Relaxed surfaces of KPb3Ti6Nb3Sn2 (I4mm)

Miller indices refer to the conventional cell with roughly a = 4.1 Å, c = 39.3 Å. A slab's termination, or an adsorbate's site, needn't be the most stable one. Unless it was free, the lattice is the bulk crystal's, which may come from another functional.

A (001) slab (2 K, 6 Nb, 6 Pb, 4 Sn and 12 Ti atoms, net moment 2.7 μB), relaxed in r2SCAN+rVV10 with the first 24 atoms held:
30
Lattice="3.9586 0 0 0 7.9171 0 0 0 36.9203" pbc="T T F"
Ti 1.979 0 12.462
Ti 0 1.979 12.462
Ti 1.979 3.959 12.462
Ti 0 5.938 12.462
Nb 0 0 14.685
Nb 0 3.959 14.685
Pb 1.979 1.979 14.781
Pb 1.979 5.938 14.781
Ti 1.979 0 17.038
Ti 0 1.979 17.038
Ti 1.979 3.959 17.038
Ti 0 5.938 17.038
Sn 1.979 1.979 19.085
Sn 1.979 5.938 19.085
Nb 0 0 19.653
Nb 0 3.959 19.653
Nb 1.979 1.979 21.896
Nb 1.979 5.938 21.896
Sn 0 0 22.464
Sn 0 3.959 22.464
Ti 1.979 0 24.507
Ti 0 1.979 24.507
Ti 1.979 3.959 24.507
Ti 0 5.938 24.507
K 0 0.001 8.428
Pb 1.979 2.325 10.061
Pb 1.979 5.596 10.063
Pb 0 4.271 26.873
Pb 0 7.603 26.874
K 1.979 1.979 28.52
